Relaxed surfaces of IrRe6B3 (P63mc)

Miller indices refer to the conventional cell with roughly a = 7.5 Å, c = 4.8 Å. A slab's termination, or an adsorbate's site, needn't be the most stable one. Unless it was free, the lattice is the bulk crystal's, which may come from another functional.

A (0001) slab (18 B, 6 Ir and 36 Re atoms), relaxed in r2SCAN with the first 20 atoms held:
60
Lattice="7.4763 0 0 -3.7381 6.4746 0 0 0 28.2739" pbc="T T F"
B 2.128 1.229 12.176
B 5.348 1.229 12.176
B 3.738 4.017 12.176
Re 0 1.589 12.625
Re -2.362 5.68 12.625
Re 2.362 5.68 12.625
Ir 0 4.316 13.509
Re 3.738 0.596 13.64
Re 2.385 2.939 13.64
Re 5.091 2.939 13.64
B 0 2.458 14.634
B -1.61 5.246 14.634
B 1.61 5.246 14.634
Re 1.376 0.794 15.083
Re 6.1 0.794 15.083
Re 3.738 4.886 15.083
Ir 3.738 2.158 15.967
Re -1.353 3.535 16.098
Re 1.353 3.535 16.098
Re 0 5.878 16.098
B 2.049 1.183 7.544
B 5.427 1.183 7.544
B 3.738 4.108 7.544
Re 0 1.585 7.831
Re -2.365 5.682 7.831
Re 2.365 5.682 7.831
Ir 0 4.316 8.351
Re 3.738 0.577 8.685
Re 2.369 2.949 8.685
Re 5.107 2.949 8.685
B 0 2.575 9.677
B -1.508 5.187 9.677
B 1.508 5.187 9.677
Re 1.329 0.767 10.177
Re 6.148 0.767 10.177
Re 3.738 4.941 10.177
Ir 3.738 2.158 10.894
Re -1.361 3.531 11.186
Re 1.361 3.531 11.186
Re 0 5.888 11.186
B 2.118 1.223 17.075
B 5.359 1.223 17.075
B 3.738 4.029 17.075
Re 0 1.581 17.581
Re -2.369 5.684 17.581
Re 2.369 5.684 17.581
Re 3.738 0.625 18.532
Re 2.41 2.925 18.532
Re 5.066 2.925 18.532
Ir 0 4.316 18.518
B 0 2.441 19.736
B -1.624 5.254 19.736
B 1.624 5.254 19.736
Re 1.337 0.772 19.919
Re 6.139 0.772 19.919
Re 3.738 4.931 19.919
Ir 3.738 2.158 20.798
Re -1.502 3.449 20.819
Re 1.502 3.449 20.819
Re 0 6.051 20.819

A (10-12) slab (30 B, 10 Ir and 60 Re atoms), relaxed in r2SCAN with the first 35 atoms held:
100
Lattice="7.4763 0 0 0 13.8511 0 0 0 26.1644" pbc="T T F"
Re 1.376 12.665 11.132
Re 6.1 12.665 11.132
B 0 10.95 11.303
Re 3.738 4.996 11.414
Re 3.738 0.474 11.587
B 0 2.567 11.856
Re 0 6.285 12.01
B 1.61 8.344 12.292
B 5.867 8.344 12.292
Ir 3.738 11.703 12.442
Re 3.738 8.84 12.584
Re 1.353 4.094 12.842
Re 6.124 4.094 12.842
Re 1.376 1.171 12.866
Re 6.1 1.171 12.866
Re 1.353 10.462 13.054
Re 6.124 10.462 13.054
Ir 3.738 2.76 13.208
B 2.128 12.972 13.164
B 5.348 12.972 13.164
Re 2.362 6.612 13.43
Re 5.114 6.612 13.43
B 3.738 4.897 13.601
Re 0 12.794 13.712
Re 0 8.272 13.885
B 3.738 10.365 14.154
Re 3.738 0.231 14.308
B 2.128 2.291 14.59
B 5.348 2.291 14.59
Ir 0 5.65 14.74
Re 0 2.786 14.882
Re 2.385 11.892 15.14
Re 5.091 11.892 15.14
Re 2.362 8.969 15.164
Re 5.114 8.969 15.164
B 0 1.016 7.825
Ir 3.738 9.959 7.988
B 3.738 3.158 8.106
B 1.729 6.684 8.084
B 5.748 6.684 8.084
Re 3.738 7.283 8.083
Re 1.553 2.487 8.313
Re 5.924 2.487 8.313
B 2.061 11.122 8.404
B 5.415 11.122 8.404
Re 1.361 13.287 8.416
Re 6.115 13.287 8.416
Re 1.306 8.791 8.511
Re 6.17 8.791 8.511
Ir 3.738 1.106 8.583
Re 2.419 4.81 8.842
Re 5.057 4.81 8.842
Re 0 11.074 9.11
Re 0 6.507 9.298
B 3.738 8.678 9.608
Re 3.738 12.303 9.694
B 2.215 0.499 9.987
B 5.261 0.499 9.987
Ir 0 3.803 10.07
Re 0 0.995 10.219
Re 2.363 7.203 10.548
Re 5.114 7.203 10.548
Re 2.381 10.15 10.551
Re 5.095 10.15 10.551
Re 2.386 2.607 10.741
Re 5.09 2.607 10.741
B 1.605 5.121 10.84
B 5.872 5.121 10.84
Ir 0 8.718 10.858
Re 2.375 4.419 15.362
Re 5.101 4.419 15.362
B 1.62 6.873 15.457
B 5.857 6.873 15.457
Ir 0 10.532 15.549
Re 1.363 0.577 15.718
Re 6.113 0.577 15.718
Re 3.738 6.758 15.928
B 0 12.68 15.868
Re 3.738 2.194 16.066
Re 0 7.929 16.615
B 1.633 10.149 17.04
B 5.843 10.149 17.04
Re 3.738 10.572 17.085
Ir 3.738 13.416 17.067
Re 1.399 2.884 17.406
Re 6.077 2.884 17.406
Re 1.399 5.786 17.359
Re 6.078 5.786 17.359
Re 1.32 12.27 17.522
Re 6.156 12.27 17.522
Ir 3.738 4.393 17.698
Re 2.426 8.28 17.818
Re 5.051 8.28 17.818
Re 0 0.743 18.023
B 2.124 0.655 17.956
B 5.352 0.655 17.956
B 0 4.357 18.035
B 3.738 6.452 18.148
Re 0 9.701 18.298
Re 3.738 1.944 18.526

A (10-10) slab (12 B, 4 Ir and 24 Re atoms), relaxed in r2SCAN:
40
Lattice="4.9161 0 0 0 7.4763 0 0 0 26.2767" pbc="T T F"
Re 2.524 0 7.451
B 1.109 1.713 7.547
B 1.109 5.763 7.547
Re 3.689 2.407 7.696
Re 3.689 5.069 7.696
Re 1.128 3.738 8.31
Ir 4.913 0 8.379
B 3.156 3.738 9.227
Re 2.134 1.357 9.64
Re 2.134 6.119 9.64
Re 4.651 2.344 10.188
Re 4.651 5.132 10.188
B 0.584 0 10.564
Ir 1.945 3.738 11.019
Re 3.592 0 11.54
B 3.1 2.092 11.859
B 3.1 5.384 11.859
Re 1.09 1.372 12.381
Re 1.09 6.104 12.381
Re 4.492 3.738 12.515
Re 2.034 3.738 13.762
Re 3.548 1.372 13.895
Re 3.548 6.104 13.895
B 0.642 2.092 14.418
B 0.642 5.384 14.418
Re 1.134 0 14.737
Ir 4.403 3.738 15.258
B 3.042 0 15.712
Re 2.193 2.344 16.089
Re 2.193 5.132 16.089
Re 4.592 1.357 16.637
Re 4.592 6.119 16.637
B 0.698 3.738 17.05
Ir 2.455 0 17.898
Re 3.586 3.738 17.967
Re 1.231 2.407 18.581
Re 1.231 5.069 18.581
B 3.567 1.713 18.73
B 3.567 5.763 18.73
Re 0.066 0 18.826

A (21-31) slab (30 B, 10 Ir and 60 Re atoms), relaxed in r2SCAN with the first 31 atoms held:
100
Lattice="8.9478 0 0 2.2786 12.1398 0 0 0 25.1417" pbc="T T F"
B 4.896 2.366 10.742
B 2.69 7.393 11.005
Re 9.967 10.716 11.079
B 1.767 0.963 11.309
Re 7.215 7.587 11.642
Re 3.365 3.481 11.87
Re 5.865 5.002 11.89
B 8.948 8.889 11.949
Re 8.176 1.112 11.973
B 1.34 4.345 11.989
Re 4.916 8.866 12.448
Ir 3.428 11.316 12.38
Re 3.702 0.794 12.477
Re 7.416 10.388 12.468
B 6.241 0.131 12.628
Re 9.746 6.465 12.578
Ir 8.324 3.802 12.745
Re 3.565 6.281 12.696
Re 2.149 8.838 12.664
Re 5.915 2.369 12.765
B 7.597 5.841 12.932
B 5.391 10.868 13.196
Re 1.441 2.051 13.27
B 4.468 4.438 13.5
Re 9.916 11.062 13.832
B 0.422 0.224 14.14
Re 6.066 6.956 14.061
Re 8.566 8.477 14.081
Re 1.929 4.587 14.163
B 4.04 7.819 14.18
Ir 3.85 2.651 14.571
B 4.747 10.749 7.288
Re 1.836 0.633 7.536
B 7.733 10.067 7.508
B 3.699 1.75 7.658
Re 9.268 8.659 7.721
Re 2.724 10.079 7.728
Re 5.033 6.244 7.943
B 2.865 5.337 8.049
Re 8.46 1.834 8.125
Ir 6.892 4.263 8.083
Re 2.023 3.336 8.195
Re 9.579 5.916 8.187
Re 6.501 11.649 8.182
Re 5.774 1.81 8.312
Ir 5.152 8.937 8.345
Re 9.35 11.487 8.322
Re 2.814 7.569 8.356
B 8.916 3.876 8.512
Re 7.288 7.189 8.82
B 10.229 9.679 9.235
Re 4.395 4.069 9.301
B 6.268 5.365 9.726
Re 3.005 12.104 9.695
B 7.667 0.827 9.845
Re 3.142 1.487 9.793
Re 7.764 9.744 9.75
Ir 9.712 7.758 10.195
Re 2.204 5.363 10.269
Re 4.727 6.907 10.337
Re 3.3 9.476 10.263
Re 7.014 2.953 10.382
Re 8.403 5.322 10.432
B 5.841 8.796 10.363
Ir 5.624 0.32 10.517
Re 0.846 2.829 10.485
Re 5.52 11.003 10.552
Re 7.869 1.707 14.645
Re 6.434 4.334 14.65
Re 5.329 0.142 14.702
Re 2.592 0.194 14.801
B 8.976 3.603 14.796
Re 3.589 10.018 14.778
Ir 2.088 7.215 14.903
Re 6.292 9.773 14.89
Re 8.626 5.826 14.953
B 10.358 9.272 15.039
B 5.846 2.195 15.283
Re 4.11 5.485 15.567
B 7.165 7.832 15.68
Re 1.438 2.4 16.013
Re 4.625 8.039 16.31
Re 8.782 10.341 16.269
Re 2.438 12.051 16.283
B 3.198 3.563 16.602
Re 8.025 3.639 16.723
Re 1.579 5.171 16.679
Ir 6.588 6.047 16.732
Re 3.879 1.267 16.829
Re 9.107 7.62 16.824
Re 6.677 0.927 16.9
Re 5.427 3.491 16.856
Re 2.321 9.355 16.931
B 7.045 11.431 16.926
B 2.534 7.086 17.045
Ir 4.889 10.796 16.975
B 1.919 0.628 17.197
Re 6.854 9.031 17.324
B 8.541 5.613 17.414
B 10.062 11.22 17.647

A (10-11) slab (18 B, 6 Ir and 36 Re atoms), relaxed in r2SCAN with the first 20 atoms held:
60
Lattice="7.4763 0 0 3.7381 8.1295 0 0 0 25.3633" pbc="T T F"
B 7.476 2.416 11.175
Re 3.738 0.333 11.509
Re 5.114 6.741 11.542
Re 9.839 6.741 11.542
Re 6.124 4.16 11.689
Re 8.829 4.16 11.689
B 3.738 5.145 12.19
Ir 3.738 2.984 12.418
Re 1.376 1.363 12.539
Re 6.1 1.363 12.539
Ir 7.476 6.189 13.07
B 5.867 7.61 13.405
B 9.086 7.61 13.405
B 2.128 2.924 13.876
B 5.348 2.924 13.876
Re 7.476 3.482 14.016
Re 2.385 5.171 14.008
Re 5.091 5.171 14.008
Re 3.738 7.595 13.98
Re 3.738 0.869 14.188
B 3.738 1.694 7.385
Re 2.482 3.522 7.764
Re 4.994 3.522 7.764
B 3.738 7.81 7.755
Re 1.618 1.103 7.906
Re 5.859 1.103 7.906
Re 7.476 5.221 7.867
Ir 7.476 7.76 8.136
Re 5.123 6.414 8.615
Re 9.83 6.414 8.615
Ir 7.476 2.94 9.069
B 5.91 4.498 9.488
B 9.043 4.498 9.488
B 5.963 8.054 9.822
B 8.989 8.054 9.822
Re 7.476 0.43 10.099
Re 2.411 2.195 10.148
Re 5.066 2.195 10.148
Re 3.738 4.597 10.071
Re 7.476 6.036 10.319
B 7.476 5.341 15.127
Re 3.738 3.344 15.4
Re 1.366 1.568 15.463
Re 6.111 1.568 15.463
Re 6.12 7.107 15.56
Re 8.833 7.107 15.56
B 3.738 8.067 16.074
Ir 3.738 5.943 16.486
Re 6.064 4.342 16.578
Re 8.889 4.342 16.578
Ir 3.738 1.003 17.014
B 2.124 2.261 17.584
B 5.352 2.261 17.584
Re 7.476 2.388 17.662
Re 7.476 6.486 17.708
Re 5.057 8.125 17.741
Re 9.896 8.125 17.741
B 5.392 5.96 17.829
B 9.56 5.96 17.829
Re 3.738 3.652 17.86

A (11-20) slab (18 B, 6 Ir and 36 Re atoms), relaxed in r2SCAN with the first 20 atoms held:
60
Lattice="4.9161 0 0 0 12.9493 0 0 0 24.3817" pbc="T T F"
Re 2.223 0.596 10.998
Ir 4.55 2.158 10.998
B 0.759 4.017 10.998
Re 3.666 4.886 10.998
Re 1.208 8.063 10.998
B 3.217 8.932 10.998
Ir 2.092 10.791 10.998
Re 4.681 12.353 10.998
Re 2.223 2.939 12.351
Re 1.208 5.68 12.374
Re 3.666 7.269 12.374
Re 4.681 10.01 12.351
B 0.759 1.229 12.608
B 3.217 11.72 12.608
B 3.217 5.246 13.127
B 0.759 7.704 13.127
Re 3.666 0.794 13.36
Re 4.681 3.535 13.384
Re 2.223 9.414 13.384
Re 1.208 12.155 13.36
B 3.153 2.502 7.321
B 0.695 10.448 7.321
Ir 2.057 4.339 7.382
Re 4.713 5.93 7.434
Re 2.255 7.02 7.434
Ir 4.515 8.611 7.382
Re 1.18 1.668 7.5
Re 3.638 11.281 7.5
Re 3.62 0.784 8.562
Re 4.64 3.517 8.558
Re 2.182 9.432 8.558
Re 1.161 12.165 8.562
B 3.208 5.267 8.821
B 0.75 7.683 8.821
B 0.729 1.165 9.468
B 3.187 11.784 9.468
Re 2.199 2.918 9.652
Re 1.223 5.68 9.659
Re 3.681 7.269 9.659
Re 4.657 10.031 9.652
Re 1.266 1.581 14.671
Ir 1.996 4.373 14.675
Ir 4.454 8.577 14.675
Re 3.724 11.368 14.671
B 3.234 2.5 14.808
Re 4.616 5.855 14.796
Re 2.158 7.094 14.796
B 0.776 10.449 14.808
Re 3.798 0.728 16.088
Re 4.807 3.397 16.134
Re 2.349 9.552 16.134
Re 1.34 12.221 16.088
B 0.818 1.399 16.842
B 3.277 11.55 16.842
Re 2.336 3.038 16.866
Re 1.286 5.67 16.884
Re 3.744 7.279 16.884
Re 4.794 9.911 16.866
B 3.618 5.086 16.964
B 1.159 7.864 16.964

A (20-21) slab (24 B, 8 Ir and 48 Re atoms), relaxed in r2SCAN with the first 31 atoms held:
80
Lattice="7.4763 0 0 3.7381 11.7725 0 0 0 25.2156" pbc="T T F"
Re 2.362 6.186 10.923
Re 5.114 6.186 10.923
Re 5.114 9.112 10.948
Re 9.839 9.112 10.948
Re 2.385 1.42 11.067
Re 5.091 1.42 11.067
Re 3.738 11.602 11.636
B 5.867 11.029 11.69
B 9.086 11.029 11.69
Re 1.353 3.801 11.92
Re 6.124 3.801 11.92
B 7.476 1.986 12.016
B 3.738 4.896 12.065
B 5.867 7.625 12.391
B 9.086 7.625 12.391
Ir 7.476 6.174 12.548
Re 7.476 9.195 12.667
Re 3.738 7.802 12.938
Re 3.738 0.131 13.023
Ir 3.738 2.934 12.999
Re 5.114 10.291 13.627
Re 9.839 10.291 13.627
Re 1.376 1.446 13.652
Re 6.1 1.446 13.652
Re 2.385 5.526 13.77
Re 5.091 5.526 13.77
Re 7.476 3.935 14.34
B 2.128 3.363 14.394
B 5.348 3.363 14.394
Re 6.124 7.907 14.624
Re 8.829 7.907 14.624
Re 7.476 1.002 7.415
Ir 7.476 6.391 7.742
Re 7.476 3.718 7.844
Re 7.476 11.492 7.785
Re 2.27 2.053 8.247
Re 5.206 2.053 8.247
Re 2.454 4.926 8.304
Re 5.022 4.926 8.304
Re 6.1 9.051 8.499
Re 8.852 9.051 8.499
B 5.798 6.902 8.776
B 9.154 6.902 8.776
B 3.738 9.625 8.909
Re 3.738 7.471 9
Re 5.095 11.428 9.133
Re 9.858 11.428 9.133
B 3.738 0.897 9.417
B 1.58 3.526 9.708
B 5.896 3.526 9.708
Ir 7.476 2.014 9.842
Re 7.476 5.133 10.039
Re 3.738 3.694 10.268
Re 7.476 7.761 10.296
Ir 7.476 10.583 10.269
B 7.476 6.094 14.707
B 3.738 8.971 14.801
B 5.872 11.716 15.062
B 9.081 11.716 15.062
Ir 7.476 10.243 15.248
Re 3.738 1.58 15.37
Re 7.476 0.075 15.59
Re 3.738 4.224 15.629
Ir 3.738 7.051 15.817
Re 6.079 5.517 16.335
Re 8.874 5.517 16.335
Re 1.359 2.596 16.366
Re 6.117 2.596 16.366
Re 5.085 9.54 16.45
Re 9.868 9.54 16.45
Re 7.476 8.014 16.902
B 5.419 7.449 17.002
B 9.533 7.449 17.002
Re 2.375 0.218 17.115
Re 5.102 0.218 17.115
B 7.476 1.167 17.334
B 7.476 10.098 17.419
B 2.381 4.135 17.545
B 5.095 4.135 17.545
Ir 3.738 2.598 17.752

A (11-21) slab (24 B, 8 Ir and 48 Re atoms), relaxed in r2SCAN with the first 30 atoms held:
80
Lattice="8.9478 0 0 -0.4224 8.9378 0 0 0 26.6441" pbc="T T F"
B 1.767 0.073 11.266
Re 2.215 4.624 11.331
Re 8.396 4.544 11.534
Re 4.715 6.094 11.723
Re 8.176 0.055 11.945
Ir 0.727 7.016 11.866
B 5.819 7.881 12.34
Re 3.365 2.376 12.426
Re 3.279 8.56 12.356
B 2.69 6.381 12.547
B 1.34 3.185 12.753
Re 5.865 3.847 12.819
Re 5.915 1.079 13.022
Re 7.215 6.413 13.211
Re 1.441 0.647 13.433
Ir 8.324 2.473 13.354
Re 0.799 5.096 13.844
B 0 7.6 13.828
Re 3.565 4.889 13.914
B 7.597 4.404 14.035
B 4.468 2.904 14.241
Re 4.916 7.456 14.306
Re 2.149 7.375 14.51
Re 7.416 8.926 14.699
Ir 3.85 0.91 14.841
Re 1.929 2.886 14.921
B -0.005 1.775 15.316
Re 6.403 2.454 15.332
Re 6.066 5.208 15.402
B 5.813 0.275 15.523
Re 1.8 0.836 7.603
B 3.713 1.773 7.883
Re 6.508 8.215 8.098
Re 3.876 8.416 8.06
B 7.112 6.175 8.22
B 1.777 7.703 8.151
Re 8.397 1.749 8.474
Re 5.717 1.693 8.643
Re 1.965 3.125 8.848
Ir 6.886 4.188 8.891
Re 4.994 6.182 9.036
B 2.904 5.067 9.174
B -0.07 3.611 9.433
Re 0.63 5.692 9.411
Re 0.265 8.428 9.484
B 7.616 0.313 9.823
Re 3.156 1.018 9.935
Re 4.406 3.634 10.018
Re 2.765 7.133 10.028
Re 7.266 6.733 10.43
Ir 5.168 8.597 10.358
B 6.242 4.742 10.804
Re 7.09 2.292 10.901
B 4.95 1.689 11.034
Re 0.847 2.083 10.962
B 4.035 6.03 15.746
Re 8.559 6.69 15.825
Re 8.604 3.892 15.976
Re 1.409 0.305 16.126
Ir 2.088 5.209 16.29
Re 4.13 3.427 16.507
Re 6.249 7.69 16.83
Re 3.544 8 16.789
B 3.215 1.48 16.926
B 1.421 7.201 16.882
B 7.132 5.685 17.223
Re 8.053 1.319 17.354
Re 5.425 1.203 17.506
Re 1.545 2.798 17.616
Ir 6.565 3.682 17.741
Re 4.619 5.694 17.837
Re 0.126 5.181 18.243
Re -0.147 8.047 18.233
B 8.504 3.144 18.393
B 2.526 4.55 18.365
Re 2.557 0.381 18.613
Re 2.349 6.694 18.706
B 6.713 8.776 18.781
Re 6.885 6.519 19.096
Ir 4.642 8.111 19.063

A (21-30) slab (30 B, 10 Ir and 60 Re atoms), relaxed in r2SCAN:
100
Lattice="4.9161 0 0 0 19.7804 0 0 0 26.5062" pbc="T T F"
B 0.565 0.861 7.4
B 0.69 10.337 7.701
Re 4.754 3.028 7.793
Re 3.661 11.236 7.768
B 3.209 17.944 7.776
Ir 4.511 8.493 8.068
Re 4.777 16.43 8.067
Re 3.616 0.39 8.219
Re 2.234 6.939 8.445
Re 3.776 13.86 8.429
B 1.037 14.456 8.359
Re 1.309 18.795 8.377
Re 4.692 5.761 8.485
Ir 2.018 4.24 8.724
Re 1.121 12.282 8.684
Re 2.354 16.149 8.866
B 3.196 2.412 9.006
Re 2.163 9.539 9.033
Re 1.266 1.586 9.302
B 3.166 12.098 9.577
B 0.733 7.871 9.657
Re 4.63 10.351 10.039
B 0.76 17.298 9.987
Re 3.712 18.251 9.961
B 3.248 5.448 10.066
Re 4.718 3.721 10.261
Re 3.664 7.586 10.537
Ir 4.507 15.533 10.515
Re 2.173 14.033 10.607
Re 3.695 1.058 10.808
Re 1.224 6.022 10.791
Re 4.679 12.89 10.964
Re 1.225 19.2 11.057
Ir 2.012 11.313 11.193
Re 2.243 3.316 11.362
B 0.792 1.582 11.452
B 3.177 9.497 11.529
Re 2.186 16.562 11.566
Re 1.193 8.617 11.699
B 3.243 19.009 11.941
B 0.772 14.909 12.186
Re 3.663 5.526 12.281
B 0.763 4.653 12.463
Re 4.66 17.365 12.517
Re 4.618 10.792 12.698
B 3.18 12.507 12.66
Ir 4.55 2.842 12.855
Re 3.629 14.65 13.005
Re 2.257 1.273 13.149
Re 3.657 8.124 13.196
Re 1.199 13.069 13.311
Re 4.715 0.14 13.358
Re 1.171 6.543 13.501
Ir 2.092 18.351 13.651
B 0.722 8.686 13.846
Re 2.16 10.401 13.808
Re 2.202 3.829 13.989
B 3.221 16.541 14.043
Re 1.205 15.667 14.225
B 3.23 6.285 14.32
B 0.785 2.185 14.566
Re 3.651 12.576 14.807
Re 4.644 4.631 14.941
B 0.719 11.697 14.978
Re 4.701 17.877 15.145
B 3.25 19.611 15.054
Ir 4.47 9.88 15.313
Re 3.683 1.994 15.449
Re 2.221 8.304 15.542
Re 1.237 0.354 15.698
Re 3.682 15.171 15.715
Re 4.631 7.161 15.899
Ir 2.049 5.661 15.991
Re 1.206 13.608 15.969
Re 2.26 17.472 16.245
B 0.79 15.745 16.441
Re 1.254 2.943 16.545
B 3.218 3.895 16.519
Re 2.171 10.843 16.468
B 3.191 13.322 16.849
B 0.708 9.096 16.929
Re 3.724 19.607 17.204
Re 4.621 11.654 17.474
B 0.738 18.781 17.5
Re 4.812 5.044 17.64
Re 3.579 8.911 17.822
Ir 4.476 16.953 17.782
Re 2.234 15.432 18.022
Re 3.767 2.399 18.129
B 3.495 6.737 18.148
Re 1.318 7.333 18.077
Re 4.692 14.254 18.061
Re 1.158 1.023 18.288
Re 2.319 4.763 18.439
Ir 2.053 12.7 18.439
B 0.751 3.249 18.73
Re 1.203 9.957 18.739
Re 2.296 18.166 18.713
B 3.148 10.857 18.806
B 3.023 0.552 19.106

A (30-31) slab (36 B, 12 Ir and 72 Re atoms), relaxed in r2SCAN with the first 46 atoms held:
120
Lattice="7.4763 0 0 3.7381 16.1068 0 0 0 26.3201" pbc="T T F"
B 7.476 1.683 11.018
Re 3.738 15.601 11.006
Re 2.362 10.141 11.212
Re 5.114 10.141 11.212
B 5.867 15.045 11.155
B 9.086 15.045 11.155
Ir 3.738 2.783 11.828
Re 2.385 5.467 12.154
Re 5.091 5.467 12.154
Re 3.738 0.024 12.323
B 5.867 11.806 12.418
B 9.086 11.806 12.418
Re 7.476 13.401 12.427
Re 6.124 7.958 12.596
Re 8.829 7.958 12.596
B 3.738 9.062 12.555
Re 1.376 1.425 12.722
Re 6.1 1.425 12.722
Ir 7.476 10.402 12.816
Re 3.738 12.073 12.928
Re 7.476 3.995 12.983
B 7.476 6.184 12.995
B 2.128 3.44 13.132
B 5.348 3.44 13.132
Re 5.114 14.643 13.188
Re 9.839 14.643 13.188
Ir 3.738 7.284 13.805
Re 2.385 9.969 14.13
Re 5.091 9.969 14.13
Re 3.738 4.526 14.299
B 2.128 0.201 14.394
B 5.348 0.201 14.394
Re 3.738 1.795 14.403
B 3.738 13.563 14.531
Re 6.124 12.459 14.572
Re 8.829 12.459 14.572
Re 1.376 5.927 14.698
Re 6.1 5.927 14.698
Ir 7.476 14.904 14.793
Re 7.476 0.467 14.904
Re 7.476 8.497 14.959
B 7.476 10.686 14.971
B 2.128 7.941 15.108
B 5.348 7.941 15.108
Re 1.376 3.037 15.165
Re 6.1 3.037 15.165
Re 2.493 1.056 7.677
Re 4.983 1.056 7.677
Ir 7.476 9.837 8.053
B 7.476 15.433 8.059
B 1.688 3.124 8.319
B 5.788 3.124 8.319
Re 5.972 12.551 8.383
Re 8.981 12.551 8.383
B 3.738 13.218 8.422
Re 7.476 4.404 8.579
Re 7.476 7.151 8.572
Re 5.06 15.06 8.691
Re 9.892 15.06 8.691
Ir 7.476 1.5 8.858
Re 2.444 8.465 8.863
Re 5.032 8.465 8.863
B 5.804 10.487 9.018
B 9.148 10.487 9.018
Re 3.738 2.983 9.08
Re 3.738 11.147 9.099
Re 2.385 5.583 9.222
Re 5.091 5.583 9.222
Ir 7.476 14.285 9.799
Re 2.416 0.954 10.238
Re 5.06 0.954 10.238
Re 7.476 11.568 10.318
B 5.881 7.235 10.422
B 9.072 7.235 10.422
Re 7.476 8.893 10.508
Re 1.365 3.431 10.608
Re 6.111 3.431 10.608
B 3.738 4.592 10.601
Re 5.074 13.03 10.767
Re 9.878 13.03 10.767
Ir 7.476 5.826 10.855
Re 3.738 7.581 10.979
Ir 3.738 11.849 15.843
Re 5.074 14.438 16.068
Re 9.879 14.438 16.068
B 2.162 4.706 16.338
B 5.314 4.706 16.338
Re 3.738 9.14 16.256
Re 3.738 6.449 16.361
B 7.476 1.9 16.548
Re 2.375 0.858 16.564
Re 5.101 0.858 16.564
Re 6.067 10.536 16.734
Re 8.886 10.536 16.734
Ir 3.738 3.254 16.765
Re 7.476 4.953 16.818
Re 7.476 12.974 16.856
B 7.476 15.193 16.909
Re 6.155 7.56 17.226
Re 8.797 7.56 17.226
B 5.498 12.469 17.681
B 9.455 12.469 17.681
Ir 7.476 0.193 17.963
Re 1.325 2.806 18.051
Re 6.151 2.806 18.051
Re 3.738 13.56 18.132
Re 3.738 10.78 18.245
Re 2.35 5.359 18.306
Re 5.127 5.359 18.306
Re 6.097 14.868 18.434
Re 8.855 14.868 18.434
B 7.476 6.242 18.45
B 2.188 9.286 18.512
B 5.288 9.286 18.512
Re 7.476 9.372 18.523
Ir 3.738 7.839 18.574
Re 3.738 1.383 18.788
B 1.714 0.803 18.933
B 5.763 0.803 18.933
B 3.738 3.541 18.915

A (11-22) slab (30 B, 10 Ir and 60 Re atoms), relaxed in r2SCAN with the first 36 atoms held:
100
Lattice="8.9478 0 0 0 12.9493 0 0 0 24.3391" pbc="T T F"
B 8.02 7.704 10.579
B 3.546 11.72 10.579
Ir 5.623 2.158 10.808
Ir 1.149 4.316 10.808
Re 3.988 7.269 10.826
Re 8.462 12.155 10.826
B 7.586 1.229 10.864
B 3.112 5.246 10.864
Re 1.221 7.071 10.918
Re 5.695 12.353 10.918
Re 3.164 0.794 11.368
Re 7.638 5.68 11.368
B 1.767 2.458 11.748
B 6.241 4.017 11.748
Re 0.091 9.414 11.661
Re 4.565 10.01 11.661
Re 6.488 8.063 12.124
Re 2.014 11.361 12.124
Re 8.176 2.939 12.228
Re 3.702 3.535 12.228
B 4.896 1.229 12.633
B 0.422 5.246 12.633
Re 0.864 0.794 12.879
Re 5.338 5.68 12.879
B 4.463 7.704 12.918
Ir 2.5 8.633 12.862
Ir 6.974 10.791 12.862
B 8.937 11.72 12.918
Re 7.046 0.596 12.971
Re 2.572 5.878 12.971
Re 0.04 7.269 13.421
Re 4.514 12.155 13.421
Re 5.915 2.939 13.715
Re 1.441 3.535 13.715
B 7.592 8.932 13.802
B 3.118 10.492 13.802
Re 0.318 0.705 7.532
Re 4.791 5.77 7.532
B 8.014 2.421 7.763
B 3.54 4.054 7.763
Re 6.252 9.569 7.825
Re 1.778 9.855 7.825
Re 3.704 8.104 8.118
Re 8.178 11.32 8.118
Re 5.47 2.987 8.211
Re 0.997 3.487 8.211
B 1.507 7.592 8.296
B 5.981 11.832 8.296
B 2.188 1.27 8.399
B 6.662 5.204 8.399
Ir 8.559 8.594 8.635
Ir 4.085 10.83 8.635
Re 7.046 0.776 8.804
Re 2.572 5.699 8.804
Re 4.333 0.601 8.906
Re 8.807 5.874 8.906
Re 6.239 7.228 9.272
Re 1.765 12.196 9.272
Re 3.177 2.893 9.572
Re 7.651 3.582 9.572
B 4.866 8.996 9.661
B 0.392 10.428 9.661
Re 0.653 1.577 10.08
Re 5.127 4.898 10.08
Re 2.322 9.405 10.234
Re 6.796 10.019 10.234
Re 3.344 1.62 14.201
Re 7.818 4.855 14.201
Re 5.036 9.389 14.198
Re 0.562 10.035 14.198
B 1.741 7.675 14.813
B 6.215 11.749 14.813
Re 6.651 7.262 14.883
Re 2.178 12.162 14.883
B 1.308 1.253 14.963
Ir 8.349 2.205 15.012
Ir 3.875 4.269 15.012
B 5.782 5.222 14.963
Re 3.854 7.061 15.033
Re 8.328 12.363 15.033
Re 5.897 0.878 15.504
Re 1.423 5.597 15.504
Re 2.708 9.459 15.713
Re 7.182 9.965 15.713
Re 0.061 8.108 16.115
Re 4.534 11.316 16.115
B 4.403 2.523 16.159
Re 1.923 2.856 16.211
Re 6.397 3.618 16.211
B 8.877 3.951 16.159
Re 3.523 0.628 16.728
B 7.646 0.921 16.682
B 3.172 5.554 16.682
Re 7.996 5.846 16.728
Ir 5.144 8.723 16.686
Ir 0.67 10.701 16.686
Re 0.793 0.508 16.882
Re 5.267 5.967 16.882
B 6.924 7.682 17.116
B 2.45 11.741 17.116
